Relaxed structures from a DFT study of CH3CH2CH2 adsorbed on Si-terminated TiSi(210) (axes b < c < a)

They can include metastable forms and reference structures, such as a clean host or a free molecule. Learned potentials proposed many of the starting structures, and made any amorphous part.

A slab (C3H7Si32Ti32), relaxed in rev-vdW-DF2 with the first 36 atoms held:
74
Lattice="10.9641 0 0 -4.5495 8.8918 0 0 0 25" pbc="T T F"
Si -0.157 1.901 6
Si 4.657 3.206 6
Si -2.432 6.347 6
Si 2.382 7.652 6
Ti 2.087 3.151 6.142
Ti 6.984 4.295 6.142
Ti -0.188 7.597 6.142
Ti 4.709 8.741 6.142
Ti 1.447 0.019 6.636
Ti 6.344 1.162 6.636
Ti -0.828 4.465 6.636
Ti 4.069 5.608 6.636
Si 3.774 1.107 6.778
Si 8.588 2.413 6.778
Si 1.499 5.553 6.778
Si 6.313 6.859 6.778
Si 8.401 0.67 8.426
Si 2.251 1.975 8.426
Si 6.126 5.116 8.426
Si -0.024 6.421 8.426
Ti -0.319 1.92 8.568
Ti 4.578 3.064 8.568
Ti -2.594 6.366 8.568
Ti 2.303 7.51 8.568
Ti 7.73 3.234 9.062
Ti 1.663 4.377 9.062
Ti 5.455 7.68 9.062
Ti -0.612 8.823 9.062
Si 6.182 1.181 9.204
Si -0.907 4.322 9.204
Si 3.907 5.627 9.204
Si -3.182 8.768 9.204
Si -0.155 0.744 10.852
Si 3.72 3.885 10.852
Si -2.43 5.19 10.852
Si 1.445 8.331 10.852
Ti 8.228 0.692 11.029
Ti 2.177 1.816 11.047
Ti 5.952 5.146 11.034
Ti -0.101 6.262 11.039
Ti 5.328 1.987 11.53
Ti -0.749 3.141 11.508
Ti 3.036 6.444 11.51
Ti -3.031 7.586 11.514
Si 7.624 3.131 11.621
Si 1.518 4.335 11.626
Si 5.338 7.586 11.627
Si -0.758 8.779 11.63
Ti 1.301 8.307 13.33
Ti -0.226 0.624 13.357
Ti 3.572 3.923 13.355
Si 6.157 3.949 13.443
Ti -2.499 5.07 13.35
Si 1.3 2.714 13.539
Si -0.982 7.154 13.531
Si 3.885 8.372 13.518
Ti 2.915 0.797 13.776
Ti 7.836 1.915 13.788
Ti 0.655 5.257 13.768
Ti 5.574 6.358 13.772
Si 5.205 1.855 14.228
Si -0.952 3.168 14.188
Si 2.948 6.275 14.184
Si -3.226 7.62 14.195
H 7.403 1.764 15.819
C 6.273 1.774 15.893
H 1.533 8.51 16.151
H 3.736 0.491 16.34
H 6.068 2.707 16.444
C 5.884 0.542 16.729
C 4.433 0.554 17.198
H 6.549 0.488 17.61
H 4.194 1.476 17.75
H -0.333 8.585 17.846

A slab (C3H7Si32Ti32), relaxed in rev-vdW-DF2 with the first 36 atoms held:
74
Lattice="10.9641 0 0 -4.5495 8.8918 0 0 0 25" pbc="T T F"
Si -0.157 1.901 6
Si 4.657 3.206 6
Si -2.432 6.347 6
Si 2.382 7.652 6
Ti 2.087 3.151 6.142
Ti 6.984 4.295 6.142
Ti -0.188 7.597 6.142
Ti 4.709 8.741 6.142
Ti 1.447 0.019 6.636
Ti 6.344 1.162 6.636
Ti -0.828 4.465 6.636
Ti 4.069 5.608 6.636
Si 3.774 1.107 6.778
Si 8.588 2.413 6.778
Si 1.499 5.553 6.778
Si 6.313 6.859 6.778
Si 8.401 0.67 8.426
Si 2.251 1.975 8.426
Si 6.126 5.116 8.426
Si -0.024 6.421 8.426
Ti -0.319 1.92 8.568
Ti 4.578 3.064 8.568
Ti -2.594 6.366 8.568
Ti 2.303 7.51 8.568
Ti 7.73 3.234 9.062
Ti 1.663 4.377 9.062
Ti 5.455 7.68 9.062
Ti -0.612 8.823 9.062
Si 6.182 1.181 9.204
Si -0.907 4.322 9.204
Si 3.907 5.627 9.204
Si -3.182 8.768 9.204
Si -0.155 0.744 10.852
Si 3.72 3.885 10.852
Si -2.43 5.19 10.852
Si 1.445 8.331 10.852
Ti 8.228 0.701 11.046
Ti 2.174 1.815 11.034
Ti 5.951 5.145 11.038
Ti -0.106 6.268 11.029
Ti 5.312 1.993 11.515
Ti -0.751 3.158 11.537
Ti 3.042 6.444 11.509
Ti -3.027 7.581 11.508
Si 7.61 3.141 11.629
Si 1.519 4.347 11.615
Si 5.338 7.585 11.626
Si -0.757 8.781 11.626
Ti 3.58 3.903 13.35
Ti -2.535 5.086 13.34
Ti -0.215 0.606 13.356
Si 1.322 2.683 13.445
Ti 1.304 8.347 13.356
Si 6.159 3.908 13.528
Si -0.969 7.148 13.517
Si 3.893 8.356 13.535
Ti 2.936 0.8 13.775
Ti 7.832 1.893 13.765
Ti 0.658 5.235 13.776
Ti 5.579 6.345 13.765
Si 5.225 1.819 14.193
Si -0.935 3.135 14.245
Si 2.944 6.268 14.186
Si -3.221 7.619 14.18
H 0.329 5.025 15.778
C -0.371 4.136 15.863
H -2.291 5.175 15.944
H 0.223 3.436 16.474
C -1.601 4.641 16.632
H 8.794 3.773 17.006
H -0.732 6.482 17.394
C -1.238 5.582 17.777
H -2.136 5.907 18.323
H -0.562 5.092 18.494

A slab (C3H7Si32Ti32), relaxed in rev-vdW-DF2 with the first 36 atoms held:
74
Lattice="10.9641 0 0 -4.5495 8.8918 0 0 0 25" pbc="T T F"
Si -0.157 1.901 6
Si 4.657 3.206 6
Si -2.432 6.347 6
Si 2.382 7.652 6
Ti 2.087 3.151 6.142
Ti 6.984 4.295 6.142
Ti -0.188 7.597 6.142
Ti 4.709 8.741 6.142
Ti 1.447 0.019 6.636
Ti 6.344 1.162 6.636
Ti -0.828 4.465 6.636
Ti 4.069 5.608 6.636
Si 3.774 1.107 6.778
Si 8.588 2.413 6.778
Si 1.499 5.553 6.778
Si 6.313 6.859 6.778
Si 8.401 0.67 8.426
Si 2.251 1.975 8.426
Si 6.126 5.116 8.426
Si -0.024 6.421 8.426
Ti -0.319 1.92 8.568
Ti 4.578 3.064 8.568
Ti -2.594 6.366 8.568
Ti 2.303 7.51 8.568
Ti 7.73 3.234 9.062
Ti 1.663 4.377 9.062
Ti 5.455 7.68 9.062
Ti -0.612 8.823 9.062
Si 6.182 1.181 9.204
Si -0.907 4.322 9.204
Si 3.907 5.627 9.204
Si -3.182 8.768 9.204
Si -0.155 0.744 10.852
Si 3.72 3.885 10.852
Si -2.43 5.19 10.852
Si 1.445 8.331 10.852
Ti 8.226 0.699 11.038
Ti 2.169 1.822 11.031
Ti 5.954 5.147 11.046
Ti -0.1 6.262 11.034
Ti 5.317 1.999 11.51
Ti -0.752 3.135 11.509
Ti 3.038 6.439 11.516
Ti -3.025 7.603 11.53
Si 7.613 3.139 11.627
Si 1.519 4.336 11.627
Si 5.335 7.585 11.631
Si -0.756 8.796 11.619
Ti -0.26 0.645 13.33
Ti 3.58 3.903 13.357
Ti -2.489 5.051 13.354
Si -0.951 7.129 13.443
Ti 1.307 8.349 13.351
Si 1.307 2.7 13.521
Si 6.168 3.913 13.538
Si 3.886 8.357 13.53
Ti 2.933 0.788 13.789
Ti 7.855 1.901 13.768
Ti 0.663 5.247 13.775
Ti 5.56 6.343 13.775
Si 5.22 1.824 14.189
Si -0.944 3.17 14.183
Si 2.949 6.267 14.196
Si -3.21 7.586 14.229
H 2.564 0.53 15.815
C -2.644 8.503 15.891
H 0.047 0.72 16.144
H 5.799 7.197 16.361
H -2.009 7.79 16.442
C 0.683 0.024 16.727
C 6.26 7.737 17.211
H 1.03 0.604 17.6
H 6.87 7.012 17.771
H 5.436 8.073 17.857

A slab (C3H7Si32Ti32), relaxed in rev-vdW-DF2 with the first 36 atoms held:
74
Lattice="10.9641 0 0 -4.5495 8.8918 0 0 0 25" pbc="T T F"
Si -0.157 1.901 6
Si 4.657 3.206 6
Si -2.432 6.347 6
Si 2.382 7.652 6
Ti 2.087 3.151 6.142
Ti 6.984 4.295 6.142
Ti -0.188 7.597 6.142
Ti 4.709 8.741 6.142
Ti 1.447 0.019 6.636
Ti 6.344 1.162 6.636
Ti -0.828 4.465 6.636
Ti 4.069 5.608 6.636
Si 3.774 1.107 6.778
Si 8.588 2.413 6.778
Si 1.499 5.553 6.778
Si 6.313 6.859 6.778
Si 8.401 0.67 8.426
Si 2.251 1.975 8.426
Si 6.126 5.116 8.426
Si -0.024 6.421 8.426
Ti -0.319 1.92 8.568
Ti 4.578 3.064 8.568
Ti -2.594 6.366 8.568
Ti 2.303 7.51 8.568
Ti 7.73 3.234 9.062
Ti 1.663 4.377 9.062
Ti 5.455 7.68 9.062
Ti -0.612 8.823 9.062
Si 6.182 1.181 9.204
Si -0.907 4.322 9.204
Si 3.907 5.627 9.204
Si -3.182 8.768 9.204
Si -0.155 0.744 10.852
Si 3.72 3.885 10.852
Si -2.43 5.19 10.852
Si 1.445 8.331 10.852
Ti 8.229 0.708 11.031
Ti 2.173 1.816 11.038
Ti 5.955 5.145 11.044
Ti -0.102 6.27 11.043
Ti 5.32 1.999 11.509
Ti -0.76 3.127 11.515
Ti 3.044 6.443 11.511
Ti -3.022 7.584 11.509
Si 7.611 3.141 11.644
Si 1.513 4.344 11.626
Si 5.348 7.589 11.618
Si -0.757 8.789 11.624
Ti 1.306 8.362 13.346
Ti -0.25 0.655 13.365
Ti 3.608 3.929 13.355
Ti -2.521 5.11 13.353
Si 3.878 8.358 13.441
Si 1.338 2.735 13.506
Si 6.187 3.923 13.541
Si -0.97 7.179 13.532
Ti 2.951 0.832 13.767
Ti 7.945 1.928 13.848
Ti 0.703 5.312 13.765
Ti 5.601 6.36 13.758
Si -0.917 3.327 14.136
Si 5.239 1.841 14.167
Si 2.986 6.294 14.198
Si -3.217 7.658 14.186
H 10.369 0.798 15.426
C 9.803 1.774 15.5
H 7.58 1.265 15.707
H -0.501 2.362 16.165
C 8.506 1.552 16.297
H 8.232 2.492 16.802
H 4.311 8.354 16.779
C 8.641 0.406 17.302
H 7.71 0.271 17.87
H 9.457 0.61 18.01

A slab (C3H7Si32Ti32), relaxed in rev-vdW-DF2 with the first 36 atoms held:
74
Lattice="10.9641 0 0 -4.5495 8.8918 0 0 0 25" pbc="T T F"
Si -0.157 1.901 6
Si 4.657 3.206 6
Si -2.432 6.347 6
Si 2.382 7.652 6
Ti 2.087 3.151 6.142
Ti 6.984 4.295 6.142
Ti -0.188 7.597 6.142
Ti 4.709 8.741 6.142
Ti 1.447 0.019 6.636
Ti 6.344 1.162 6.636
Ti -0.828 4.465 6.636
Ti 4.069 5.608 6.636
Si 3.774 1.107 6.778
Si 8.588 2.413 6.778
Si 1.499 5.553 6.778
Si 6.313 6.859 6.778
Si 8.401 0.67 8.426
Si 2.251 1.975 8.426
Si 6.126 5.116 8.426
Si -0.024 6.421 8.426
Ti -0.319 1.92 8.568
Ti 4.578 3.064 8.568
Ti -2.594 6.366 8.568
Ti 2.303 7.51 8.568
Ti 7.73 3.234 9.062
Ti 1.663 4.377 9.062
Ti 5.455 7.68 9.062
Ti -0.612 8.823 9.062
Si 6.182 1.181 9.204
Si -0.907 4.322 9.204
Si 3.907 5.627 9.204
Si -3.182 8.768 9.204
Si -0.155 0.744 10.852
Si 3.72 3.885 10.852
Si -2.43 5.19 10.852
Si 1.445 8.331 10.852
Ti 8.229 0.691 11.029
Ti 2.177 1.816 11.047
Ti 5.952 5.147 11.031
Ti -0.101 6.261 11.039
Ti 5.328 1.986 11.539
Ti -0.749 3.141 11.509
Ti 3.036 6.444 11.509
Ti -3.03 7.585 11.513
Si 7.624 3.131 11.616
Si 1.519 4.336 11.628
Si 5.338 7.585 11.627
Si -0.758 8.779 11.63
Ti -2.502 5.068 13.348
Ti 1.3 8.31 13.332
Ti -0.228 0.624 13.356
Ti 3.574 3.917 13.358
Si 6.153 3.943 13.426
Si 1.299 2.713 13.539
Si -0.983 7.154 13.529
Si 3.886 8.37 13.516
Ti 2.919 0.798 13.775
Ti 7.84 1.913 13.78
Ti 0.656 5.258 13.771
Ti 5.576 6.353 13.771
Si -0.952 3.17 14.188
Si 2.95 6.275 14.187
Si -3.227 7.622 14.192
Si 5.216 1.841 14.269
H 7.492 1.711 15.791
C 6.366 1.811 15.895
H 6.329 3.929 16.346
H 6.104 0.853 16.376
C 6.128 2.976 16.866
H 5.061 2.995 17.143
H 8.07 2.897 17.849
C 7.002 2.873 18.115
H 6.811 1.937 18.661
H 6.808 3.71 18.802
